Relaxed structures: amorphous SiO2/HfO2 with an oxide layer of 75% Ti and 25% Zr

Each slab has the added oxide between SiO2 below and HfO2 above. Learned potentials melted, quenched and relaxed it. DFT then relaxed only its middle, for up to 12 steps.

A slab (Hf24O112Si24Ti6Zr2), relaxed in r2SCAN:
168
Lattice="10.5 0 0 0 10.5 0 0 0 29" pbc="T T F"
O 7.251 0.693 5.325
O 4.544 0.043 5.409
O 0.292 7.362 5.356
O 9.718 9.804 5.441
O 1.915 9.595 5.481
O 3.735 7.748 5.55
O 5.562 2.706 5.799
O 0.119 4.393 5.774
Si 0.486 8.895 5.926
Si 3.477 9.357 5.931
Si 5.759 1.071 5.962
Si 8.717 0.44 6.057
O 9.642 1.796 6.056
O 4.323 5.068 6.056
Si 0.344 5.976 6.253
Si 3.5 6.407 6.512
Si 5.507 4.121 6.671
O 1.92 6.02 6.73
Si 10.071 3.192 6.768
O 6.832 5.11 6.803
O 9.479 6.137 7.182
O 8.721 3.647 7.533
O 8.28 10.356 7.529
O 5.866 0.78 7.559
O 0.529 8.757 7.56
O 3.595 9.379 7.56
Si 8.234 5.179 7.67
O 4.152 6.838 7.939
O 6.113 8.684 7.945
O 0.654 3.058 7.984
O 5.189 3.599 8.179
Si 6.819 10.139 8.212
Si 4.563 8.34 8.364
O 0.574 0.648 8.556
Si 0.458 9.596 8.932
O 7.847 5.614 9.186
Si 0.466 2.076 9.268
O 2.88 4.848 9.307
Si 4.333 4.125 9.465
O 9.676 9.647 9.837
O 7.153 9.936 9.81
O 4.276 8.564 9.936
O 1.674 9.056 9.872
O 9.541 2.309 10.006
O 5.273 5.295 10.096
O 0.481 5.669 10.168
Si 6.823 5.068 10.336
O 1.619 2.203 10.358
O 7.201 3.514 10.44
O 4.115 2.922 10.53
Si 2.042 5.476 10.582
Si 8.38 9.138 10.586
O 8.69 7.561 10.672
Si 2.877 8.472 10.776
Si 8.531 2.883 11.124
O 2.614 6.899 11.093
Ti 9.558 6.038 11.267
Si 2.716 2.808 11.374
O 7.195 5.862 11.699
O 2.227 4.333 11.754
O 7.925 1.715 12.02
O 9.258 4.105 11.95
O 8.328 9.608 12.121
O 3.035 9.331 12.158
O 2.864 1.837 12.641
O 10.319 6.256 12.801
Si 7.732 0.384 12.885
O 0.678 0.153 12.999
Si 6.577 6.448 13.105
O 5.909 7.917 13.1
Ti 2.465 0.151 13.287
O 6.266 0.099 13.442
O 5.412 5.466 13.593
O 7.948 6.418 14.013
Zr 9.65 4.769 14.136
O 8.723 0.608 14.163
Ti 5.593 9.139 14.436
O 8.164 3.581 14.543
Ti 10.463 10.097 14.621
O 4.104 0.376 14.694
O 5.171 3.339 14.9
O 9.724 8.487 15.037
O 1.805 9.961 15.032
Si 5.146 4.952 15.111
O 0.179 3.164 15.243
O 7.01 8.649 15.466
Zr 8.52 2.017 15.634
Ti 8.394 7.426 15.577
Ti 4.672 1.815 15.655
O 3.712 5.396 15.733
O 4.301 8.6 15.715
O 9.764 5.874 15.793
O 2.801 2.351 15.903
O 6.63 1.344 16.034
O 6.388 5.525 16.003
O 10.118 0.674 16.084
Si 1.377 2.946 16.345
Hf 3.176 9.901 16.624
O 1.407 4.398 17.133
O 4.609 0.751 17.339
O 8.372 7.09 17.537
Hf 3.164 5.559 17.62
O 1.305 9.674 17.639
O 1.015 2.028 17.693
O 4.976 4.016 17.716
O 1.456 6.828 17.715
O 8.445 1.833 17.799
O 8.393 4.479 17.794
Hf 10.143 5.633 17.834
O 8.418 9.818 17.846
Hf 6.675 0.446 17.927
O 4.872 6.669 17.916
Hf 6.559 5.401 17.988
Hf 10.191 0.305 18.109
O 3.419 9.052 18.548
O 6.376 9.211 18.976
Hf 1.495 8.232 19.131
O 3.014 4.219 19.23
Hf 8.366 8.255 19.218
O 10.29 4.106 19.287
Hf 8.481 3.141 19.357
Hf 4.858 7.966 19.386
Hf 1.462 2.957 19.461
Hf 4.765 3.094 19.469
O 10.185 9.204 19.477
O 6.436 1.504 19.591
O 6.641 3.994 19.581
O 10.004 6.745 19.574
O 6.729 6.762 19.691
O 10.145 1.567 19.766
O 3.152 1.744 19.76
O 3.062 6.879 19.776
O 1.368 4.961 21.316
O 4.868 4.959 21.314
O 8.365 4.961 21.317
O 1.369 10.211 21.313
O 4.866 10.208 21.315
O 8.365 10.211 21.312
O 1.368 2.238 21.509
O 4.867 2.235 21.51
O 8.366 2.237 21.508
O 1.366 7.486 21.508
O 4.867 7.483 21.509
O 8.366 7.486 21.509
Hf 3.116 1.121 21.8
Hf 6.616 1.12 21.799
Hf 10.117 1.123 21.796
Hf 3.115 6.37 21.798
Hf 6.616 6.37 21.8
Hf 10.116 6.372 21.8
Hf 1.368 3.706 22.9
Hf 4.868 3.705 22.898
Hf 8.367 3.706 22.9
Hf 1.368 8.956 22.896
Hf 4.867 8.954 22.898
Hf 8.367 8.956 22.896
O 3.117 2.556 23.327
O 6.617 2.556 23.326
O 10.117 2.558 23.324
O 3.118 4.997 23.271
O 6.614 4.997 23.272
O 10.117 5 23.273
O 3.116 7.806 23.323
O 6.617 7.806 23.325
O 10.117 7.809 23.324
O 3.116 10.247 23.272
O 6.617 10.247 23.271
O 10.116 10.249 23.266

A slab (Hf24O112Si24Ti6Zr2), relaxed in r2SCAN:
168
Lattice="10.5 0 0 0 10.5 0 0 0 29" pbc="T T F"
O 6.674 5.241 5.236
O 9.338 4.465 5.376
O 5.724 2.921 5.48
O 8.583 6.984 5.465
O 5.652 0.36 5.609
O 3.814 4.537 5.691
O 0.122 8.522 5.707
O 7.84 9.416 5.703
O 0.932 2.723 5.752
Si 5.435 4.437 5.934
Si 8.158 5.497 5.865
O 5.369 8.294 5.856
O 1.144 0.239 5.95
O 3.397 1.702 6.043
O 3.029 6.829 6.072
Si 9.041 8.372 6.121
Si 5.002 1.686 6.226
Si 0.051 3.935 6.33
Si 6.322 9.556 6.269
Si 1.845 1.586 6.452
O 1.177 5.092 6.552
O 2.973 9.179 6.597
Si 1.333 9.261 6.554
Si 2.759 5.348 6.653
Si 4.019 7.942 6.687
O 5.596 4.886 7.496
O 8.157 5.403 7.493
O 9.838 3.473 7.725
O 8.956 8.503 7.743
O 5.412 1.902 7.771
O 6.14 9.698 7.887
O 1.737 1.59 8.072
O 4.577 7.365 8.124
O 0.969 8.95 8.111
O 3.217 5.222 8.236
Si 8.679 4.283 8.543
Si 4.744 5.787 8.549
O 9.903 0.354 8.805
Si 9.995 9.21 8.756
O 7.448 3.324 9.001
Si 6.184 2.349 9.097
Si 0.743 1.181 9.265
Si 6.314 10.003 9.47
O 6.821 1.012 9.706
O 0.371 2.538 10.012
O 4.975 2.922 9.992
O 9.299 4.632 10.016
O 7.516 9.099 9.981
O 5.135 5.737 10.132
O 9.977 8.628 10.248
O 1.557 0.231 10.305
O 5.069 9.809 10.518
Si 10.135 3.582 10.969
Si 8.655 9.029 11.1
O 2.798 2.171 11.495
Si 4.341 2.658 11.451
Si 2.087 0.729 11.747
Si 4.665 5.628 11.72
O 0.695 4.496 11.762
O 3.206 6.342 11.898
O 8.921 10.421 11.904
O 9.326 2.61 12.023
O 8.242 7.783 11.985
Si 4.842 10.376 12.047
O 5.195 1.469 12.139
O 4.4 4.08 12.166
O 3.23 10.233 12.351
O 0.788 0.894 12.714
Si 9.666 1.145 12.687
Ti 1.652 5.73 12.665
O 5.737 6.102 12.848
O 0.437 6.986 13.013
O 5.792 9.701 13.176
Hf 9.035 7.031 13.547
O 8.082 5.365 14.089
O 9.143 1.107 14.22
O 1.967 4.91 14.263
O 8.251 8.662 14.513
Ti 5.975 5.692 14.676
Ti 6.699 10.115 14.754
O 6.255 1.293 15.149
O 5.466 4.098 15.231
O 4.545 6.799 15.199
O 10.462 3.532 15.491
Si 1.479 4.214 15.618
O 9.734 6.902 15.595
Hf 8.964 4.96 15.895
O 5.579 9.335 15.963
Ti 4.168 8.282 16.122
Ti 9.262 8.659 16.114
Zr 9.499 1.433 16.167
O 2.474 3.072 16.168
O 2.683 9.389 16.186
O 0.066 9.956 16.173
O 8.089 3.044 16.258
O 7.115 6.017 16.308
O 7.999 10.188 16.35
Zr 6.182 2.739 16.549
O 1.219 5.346 16.789
O 0.649 1.464 17.507
Ti 1.553 10.031 17.458
O 3.846 7.601 17.84
O 8.96 5.058 17.908
O 8.893 8.257 17.939
O 1.157 8.203 17.987
O 3.025 0.847 18.107
O 8.7 1.134 18.119
O 5.898 1.238 18.062
Hf 2.283 2.71 18.101
O 6.095 4.3 18.238
O 3.191 4.598 18.237
O 6.436 8.11 18.23
Hf 2.151 6.411 18.251
Hf 7.239 6.222 18.356
Hf 7.372 10 18.403
O 0.757 3.126 19.4
O 0.636 10.095 19.352
Hf 4.515 0.814 19.533
Hf 10.033 1.327 19.526
Hf 10.177 8.252 19.517
Hf 4.647 4.68 19.577
Hf 9.865 4.651 19.642
O 0.652 6.294 19.584
Hf 4.868 8.088 19.612
O 5.943 9.895 19.847
O 3.728 2.746 19.901
O 5.879 6.289 19.863
O 3.377 6.405 20.036
O 8.606 6.383 20.035
O 8.681 9.837 20.022
O 8.775 2.94 20.109
O 3.462 9.656 20.052
O 4.616 1.088 21.691
O 9.867 1.097 21.696
O 4.61 4.592 21.686
O 9.861 4.606 21.693
O 4.617 8.087 21.694
O 9.869 8.111 21.703
O 2.086 1.095 21.888
O 7.336 1.096 21.892
O 2.081 4.595 21.879
O 7.333 4.601 21.886
O 2.087 8.098 21.891
O 7.339 8.1 21.898
Hf 3.197 2.846 22.168
Hf 8.446 2.85 22.173
Hf 3.201 6.344 22.17
Hf 8.451 6.35 22.182
Hf 3.202 9.845 22.175
Hf 8.455 9.85 22.187
Hf 0.613 1.099 23.281
Hf 5.862 1.093 23.279
Hf 0.613 4.598 23.276
Hf 5.859 4.594 23.274
Hf 0.619 8.1 23.286
Hf 5.864 8.092 23.283
O 4.561 2.845 23.645
O 9.812 2.857 23.647
O 4.566 6.337 23.648
O 1.756 2.849 23.698
O 7.004 2.846 23.698
O 1.763 6.344 23.697
O 7.008 6.343 23.707
O 9.82 6.354 23.656
O 4.567 9.841 23.652
O 7.008 9.846 23.709
O 1.762 9.85 23.703
O 9.818 9.858 23.667

A slab (Hf24O112Si24Ti6Zr2), relaxed in r2SCAN:
168
Lattice="10.5 0 0 0 10.5 0 0 0 29" pbc="T T F"
O 9.456 5.36 5.276
O 6.75 5.894 5.298
O 4.896 7.964 5.272
O 4.37 0.25 5.573
O 0.571 7.324 5.573
O 1.628 4.806 5.659
O 4.18 5.397 5.73
O 2.514 9.02 5.674
Si 5.356 6.507 5.891
O 6.089 2.103 6.039
O 3.513 2.834 6.017
Si 0.357 5.767 6.012
Si 4.083 9.208 5.997
O 0.042 10.028 6.027
Si 8.049 5.33 6.103
Si 1.043 8.726 6.233
Si 3.06 4.377 6.331
Si 4.574 1.642 6.391
O 7.927 3.803 6.611
O 8.487 1.21 6.808
Si 7.349 2.369 7.02
Si 9.803 0.37 7.231
O 8.207 6.273 7.423
O 5.62 6.753 7.474
O 0.142 5.611 7.632
O 4.476 9.098 7.577
O 1.114 8.47 7.825
O 0.369 1.413 7.935
O 4.504 1.344 7.995
O 2.906 4.525 7.954
Si 4.758 7.742 8.411
O 9.441 9.755 8.359
Si 9.351 6.058 8.537
O 6.78 2.412 8.556
O 3.315 7.041 8.578
Si 0.017 8.71 8.983
Si 5.529 1.598 9.211
Si 2.852 5.596 9.173
O 9.62 7.436 9.333
Si 0.611 1.78 9.502
O 1.993 0.96 9.748
O 0.787 3.357 9.695
O 9.299 4.978 9.731
O 5.567 8.089 9.762
O 1.425 5.798 9.914
O 5.893 0.22 9.989
O 4.859 2.571 10.266
O 3.834 5.004 10.331
O 0.903 9.167 10.29
Si 0.29 4.728 10.374
O 9.979 1.383 10.631
O 3.608 9.479 10.572
Si 5.235 9.398 10.677
Si 2.149 10.147 10.68
Si 4.015 3.608 11.12
O 2.594 2.926 11.52
O 0.14 4.863 11.969
O 2.112 0.258 12.189
O 5.813 9.184 12.179
Si 9.722 1.419 12.264
O 4.84 3.801 12.492
Si 2.079 1.83 12.61
O 8.511 2.429 12.75
O 9.591 10.384 12.751
O 0.535 2.127 12.967
O 10.423 7.245 13.345
Si 0.039 5.635 13.387
O 3.074 2.082 13.849
Ti 6.242 8.659 13.897
O 7.897 7.631 13.984
Ti 4.508 3.15 14.14
Hf 9.579 8.971 14.148
Ti 7.872 3.417 14.198
O 9.214 4.974 14.188
O 6.16 2.326 14.309
O 5.227 7.329 14.338
O 1.233 5.159 14.378
O 4.052 4.824 14.711
O 7.755 9.92 14.673
O 5.261 10.161 14.981
O 6.86 4.951 15.059
Ti 6.924 0.877 15.32
O 8.277 2.335 15.509
Hf 8.345 6.385 15.516
O 0.008 10.219 15.497
O 2.603 10.252 15.455
Zr 2.321 4.524 15.852
Hf 5.246 6.015 15.963
O 9.823 7.691 15.992
Si 4.074 9.903 16.066
O 3.54 2.884 16.157
O 6.789 7.351 16.433
Si 1.295 10.253 16.401
O 4.116 8.373 16.552
O 3.34 5.867 16.782
O 6.559 0.872 17.024
O 4.051 0.317 17.436
O 5.9 4.307 17.446
O 1.421 8.995 17.496
O 1.359 0.974 17.597
O 1.348 3.593 17.64
O 8.645 6.251 17.755
O 8.851 3.677 17.894
O 8.911 1.288 17.998
Hf 3.21 2.276 17.97
O 1.351 6.462 18.01
Hf 7.017 2.58 18.061
Zr 3.182 7.536 18.143
Hf 10.169 7.687 18.054
O 5.143 6.625 18.171
Ti 6.871 7.615 18.309
O 8.399 8.802 18.261
Ti 10.281 2.558 18.384
O 5.096 2.194 18.715
O 6.006 9.028 18.963
O 3.345 3.963 19.187
Hf 5.016 0.177 19.342
Hf 5.209 4.9 19.304
Hf 1.595 5.038 19.424
Hf 8.649 5.043 19.437
O 3.293 9.136 19.45
Hf 1.613 10.229 19.433
Hf 8.728 10.416 19.411
O 10.433 9.14 19.578
O 6.961 3.843 19.746
O 6.965 0.995 19.821
O 3.103 1.175 19.848
O 10.415 3.811 19.773
O 7.001 6.437 19.836
O 10.456 1.207 19.871
O 3.233 6.352 19.887
O 10.228 6.41 19.87
O 1.59 5.248 21.526
O 5.097 5.249 21.528
O 8.591 5.245 21.529
O 1.59 10.498 21.526
O 5.1 10.498 21.527
O 8.591 10.496 21.53
O 1.589 2.521 21.718
O 5.092 2.523 21.72
O 8.589 2.521 21.726
O 1.592 7.772 21.718
O 5.094 7.773 21.721
O 8.592 7.771 21.724
Hf 3.342 1.409 22.009
Hf 6.84 1.405 22.015
Hf 10.339 1.406 22.012
Hf 3.342 6.659 22.01
Hf 6.843 6.656 22.014
Hf 10.341 6.657 22.011
Hf 1.591 3.992 23.108
Hf 5.092 3.992 23.11
Hf 8.59 3.992 23.113
Hf 1.593 9.242 23.108
Hf 5.095 9.242 23.11
Hf 8.593 9.241 23.113
O 3.343 0.035 23.478
O 6.842 0.032 23.488
O 10.342 0.034 23.485
O 3.339 2.845 23.534
O 6.838 2.842 23.54
O 10.342 2.844 23.537
O 3.34 5.285 23.48
O 6.841 5.282 23.487
O 10.34 5.284 23.484
O 3.342 8.095 23.535
O 6.843 8.091 23.539
O 10.345 8.094 23.536

A slab (Hf24O112Si24Ti6Zr2), relaxed in r2SCAN:
168
Lattice="10.5 0 0 0 10.5 0 0 0 29" pbc="T T F"
O 3.771 7.743 5.273
O 9.585 5.311 5.376
O 9.465 2.635 5.499
O 1.26 6.575 5.55
O 9.933 0.17 5.551
O 5.697 9.625 5.553
O 1.648 9.165 5.651
O 7.476 1.032 5.913
O 9.752 8.157 5.929
O 6.062 6.858 6.044
Si 2.315 7.725 5.969
Si 10.224 6.617 6.114
Si 5.131 8.196 6.06
O 4.958 1.707 6.25
Si 9.016 1.282 6.267
Si 9.757 3.975 6.304
Si 0.182 9.459 6.266
Si 6.038 0.501 6.376
O 5.662 4.224 6.618
O 0.708 3.971 7.021
Si 4.71 3.021 7.188
O 3.136 3.356 7.216
Si 5.891 5.716 7.218
O 8.655 4.036 7.493
O 2.402 7.455 7.579
O 4.741 8.423 7.63
O 9.818 6.382 7.686
O 0.458 9.829 7.842
O 6.136 0.165 7.936
O 9.345 1.273 7.888
Si 1.774 3.389 8.086
O 4.539 5.926 8.109
O 7.151 5.95 8.207
Si 8.667 5.42 8.327
Si 3.788 7.325 8.386
O 1.317 1.88 8.517
Si 0.189 0.711 8.676
O 5.104 2.772 8.732
O 2.131 4.378 9.293
Si 6.407 10.407 9.566
O 8.973 5.531 9.92
O 3.584 7.57 9.942
O 7.946 10.086 9.925
O 10.404 0.271 10.18
O 9.582 8.155 10.225
Si 5.028 2.477 10.299
O 5.596 9.157 10.26
O 6.095 1.261 10.437
O 0.891 6.295 10.57
Si 1.535 4.833 10.707
Si 9.827 6.656 10.742
Si 9.301 9.678 10.694
O 3.624 1.823 10.832
O 0.379 3.724 11.024
Si 4.745 7.979 11.003
O 5.177 3.889 11.091
O 5.605 6.6 11.315
O 2.58 4.787 11.914
Si 5.625 5.138 12.031
O 1.371 1.466 12.087
Si 0.248 2.643 12.197
Si 2.991 1.556 12.285
O 9.469 6.598 12.322
O 3.991 8.443 12.33
O 9.429 9.752 12.301
O 9.177 2.369 12.385
O 7.087 4.685 12.517
O 3.513 0.307 13.188
O 3.478 2.689 13.374
Ti 8.007 3.385 13.423
O 4.703 5.337 13.45
O 6.692 2.133 13.592
O 0.7 3.297 13.641
O 1.362 8.799 13.708
Si 9.865 6.141 13.822
Zr 2.456 4.566 13.877
Ti 3.106 8.965 13.866
O 0.959 5.908 13.985
Hf 9.998 9.517 14.138
O 8.912 4.934 14.304
O 8.16 10.115 14.65
O 3.817 7.474 14.755
O 9.366 7.481 14.791
Si 4.732 6.175 14.911
Ti 7.195 1.066 15.03
Zr 3.98 1.381 15.069
O 8.643 2.401 15.16
O 5.521 10.331 15.227
O 0.303 0.498 15.421
O 6.257 6.407 15.41
Hf 0.092 2.652 15.509
O 2.323 3.004 15.501
O 2.892 10.162 15.565
O 3.75 5.087 15.718
O 5.571 2.242 15.975
Ti 7.905 6.946 16.043
O 0.229 4.469 16.203
Ti 5.919 9.478 16.831
O 7.408 0.58 16.956
Ti 3.15 3.746 17.026
Hf 1.819 0.26 17.145
O 3.281 1.69 17.18
O 8.595 5.911 17.243
O 4.798 8.169 17.202
O 7.529 8.325 17.251
O 0.437 2.027 17.603
Hf 0.065 5.607 17.725
O 0.848 7.36 17.769
Hf 5.918 1.845 17.971
O 7.845 2.737 17.986
O 4.688 3.589 18.037
Hf 9.064 0.963 18.184
O 1.896 4.38 18.227
O 0.061 10.058 18.212
O 5.339 10.431 18.282
O 2.589 9.52 18.517
O 4.146 6.117 18.91
Hf 4.18 8.09 19.107
Hf 0.917 8.539 19.346
O 9.916 4.635 19.36
Hf 7.832 8.452 19.435
O 8.057 10.334 19.385
Hf 0.897 3.042 19.462
Hf 8.031 3.838 19.602
O 6.66 5.21 19.627
Hf 4.852 4.563 19.772
O 9.567 2.103 19.925
O 6.145 2.574 19.929
O 9.579 7.623 19.912
O 2.519 2.231 20.016
O 6.043 7.842 19.954
O 2.471 7.519 20.076
O 0.842 3.5 21.617
O 4.347 3.499 21.611
O 7.846 3.5 21.614
O 0.847 8.75 21.627
O 4.349 8.751 21.628
O 7.85 8.754 21.629
O 0.846 0.973 21.815
O 4.346 0.971 21.814
O 7.846 0.972 21.822
O 0.848 6.224 21.815
O 4.348 6.225 21.81
O 7.847 6.227 21.816
Hf 2.596 2.089 22.098
Hf 6.096 2.087 22.099
Hf 9.595 2.09 22.103
Hf 2.598 7.342 22.108
Hf 6.097 7.342 22.108
Hf 9.598 7.343 22.109
Hf 0.846 4.753 23.201
Hf 4.346 4.752 23.196
Hf 7.845 4.751 23.2
Hf 0.846 10.007 23.21
Hf 4.346 10.006 23.211
Hf 7.846 10.004 23.214
O 2.596 0.656 23.632
O 6.093 0.653 23.635
O 9.597 0.655 23.636
O 2.597 3.46 23.567
O 6.095 3.458 23.568
O 9.593 3.46 23.575
O 2.598 5.9 23.629
O 6.094 5.899 23.629
O 9.596 5.9 23.629
O 2.596 8.712 23.581
O 6.098 8.71 23.583
O 9.599 8.712 23.585

A slab (Hf24O112Si24Ti6Zr2), relaxed in r2SCAN:
168
Lattice="10.5 0 0 0 10.5 0 0 0 29" pbc="T T F"
O 0.125 0.099 5.158
O 0.422 7.996 5.215
O 2.744 9.601 5.365
O 8.546 9.056 5.462
O 8.246 1.367 5.582
Si 1.164 9.407 5.624
O 8.871 6.288 5.725
O 7.656 3.997 5.767
Si 9.131 0.048 5.864
Si 9.46 7.758 5.945
O 4.395 0.877 6.315
O 6.388 6.367 6.302
O 4.925 8.612 6.38
Si 7.702 5.45 6.501
Si 3.871 9.848 6.55
Si 7.792 2.586 6.572
O 3.899 6.18 7.022
O 3.931 3.467 7.126
Si 5.206 7.167 7.063
O 6.352 2.299 7.226
O 1.158 9.436 7.235
Si 4.771 2.083 7.358
O 9.299 10.493 7.494
O 9.624 7.905 7.581
O 8.867 2.793 7.783
Si 3.706 4.853 7.958
Si 10.282 9.322 8.041
O 7.91 5.144 8.107
O 3.472 9.816 8.137
O 1.707 2.445 8.48
O 5.641 7.363 8.628
O 2.251 5.004 8.657
O 4.45 1.598 8.871
Si 8.786 3.986 8.894
O 1.728 1.177 9.225
O 10.332 4.363 9.22
O 4.752 4.932 9.153
Si 3.305 0.561 9.29
Si 1.358 3.839 9.364
O 10.358 9.207 9.647
Si 5.383 6.276 9.793
O 8.179 3.376 10.255
O 6.541 5.498 10.619
O 3.634 0.611 10.906
O 1.819 3.56 10.89
O 4.468 7.019 10.9
Si 9.807 9.115 11.168
O 8.211 9.396 11.235
O 6.077 0.306 11.402
O 5.324 2.989 11.533
Si 4.869 1.334 11.779
Si 8.61 3.206 11.815
Si 6.071 4.44 11.784
O 10.035 7.68 11.919
O 0.145 10.248 11.934
O 10.095 3.726 12.107
Si 6.931 9.688 12.175
O 8.35 1.761 12.417
Si 1.143 3.307 12.352
O 7.526 4.241 12.538
Si 4.915 7.134 12.464
O 6.22 8.172 12.484
O 5.335 5.518 12.837
O 1.371 1.799 12.89
Si 0.772 0.335 13.294
O 3.709 7.765 13.29
O 4.589 1.214 13.355
O 1.774 4.299 13.446
Si 9.904 7.358 13.526
O 7.221 10.053 13.739
O 8.497 6.533 13.86
O 1.834 9.773 13.919
O 0.866 6.989 14.102
Ti 8.306 1.63 14.322
O 9.413 8.701 14.31
O 10.104 0.614 14.403
O 6.636 2.923 14.504
Ti 2.351 8.086 14.502
Ti 7.442 8.223 14.531
Zr 7.125 5.019 14.726
O 9.364 3.082 14.835
Ti 5.034 2.162 14.91
Si 2.531 4.427 14.876
O 3.56 3.199 15.025
O 3.283 5.826 15.019
O 6.056 6.97 15.021
O 8.118 0.958 16.076
O 1.462 4.297 16.12
O 3.323 8.111 16.092
Zr 9.614 9.842 16.06
Ti 0.079 2.926 16.175
O 8.192 4.978 16.244
Ti 4.628 6.456 16.225
O 5.634 4.792 16.312
O 7.856 8.549 16.307
O 0.759 8.764 16.429
O 5.431 1.498 16.514
O 0.579 1.231 16.791
Hf 6.936 1.124 17.767
Hf 2.075 8.243 17.844
O 10.321 3.648 17.855
Hf 7.031 4.923 17.894
O 3.214 6.263 17.903
O 5.763 6.837 17.864
O 3.211 10.069 18.034
O 5.977 9.856 18.101
O 8.604 10.061 18.088
O 7.698 3.001 18.209
O 2.707 2.943 18.285
O 8.284 6.516 18.267
Hf 1.815 1.014 18.436
Hf 1.641 4.792 18.426
Hf 7.234 8.299 18.386
O 0.747 6.727 18.515
O 0.878 9.633 18.943
O 5.467 1.466 19.346
O 5.435 4.61 19.277
O 0.263 1.525 19.634
Hf 9.338 3.064 19.592
Hf 4.468 6.538 19.574
Hf 4.546 9.985 19.566
Hf 4.23 3.008 19.652
Hf 9.642 6.352 19.702
Hf 9.677 10.247 19.748
O 3.144 8.183 19.89
O 5.737 8.205 19.942
O 0.304 4.657 19.968
O 3.063 1.166 20.146
O 8.279 1.27 20.121
O 3.005 4.846 20.091
O 8.246 4.791 20.095
O 8.64 8.313 20.057
O 4.217 10.017 21.749
O 4.218 3.023 21.754
O 9.469 3.02 21.762
O 4.217 6.516 21.751
O 9.47 6.515 21.761
O 9.47 10.018 21.761
O 1.688 3.02 21.941
O 1.687 6.514 21.947
O 1.691 10.016 21.947
O 6.943 3.018 21.951
O 6.941 6.518 21.953
O 6.942 10.018 21.951
Hf 2.807 1.269 22.229
Hf 8.06 1.268 22.241
Hf 2.808 4.768 22.234
Hf 8.06 4.77 22.245
Hf 2.805 8.266 22.231
Hf 8.058 8.268 22.243
Hf 0.226 3.017 23.343
Hf 5.471 3.018 23.339
Hf 0.223 6.515 23.345
Hf 5.467 6.517 23.339
Hf 0.225 10.016 23.342
Hf 5.468 10.016 23.335
O 4.175 1.269 23.703
O 9.429 1.268 23.716
O 4.173 4.776 23.712
O 9.427 4.773 23.721
O 4.174 8.269 23.704
O 9.431 8.269 23.714
O 1.372 1.27 23.758
O 6.616 1.268 23.763
O 1.372 4.763 23.765
O 6.615 4.766 23.767
O 1.373 8.264 23.764
O 6.616 8.268 23.767
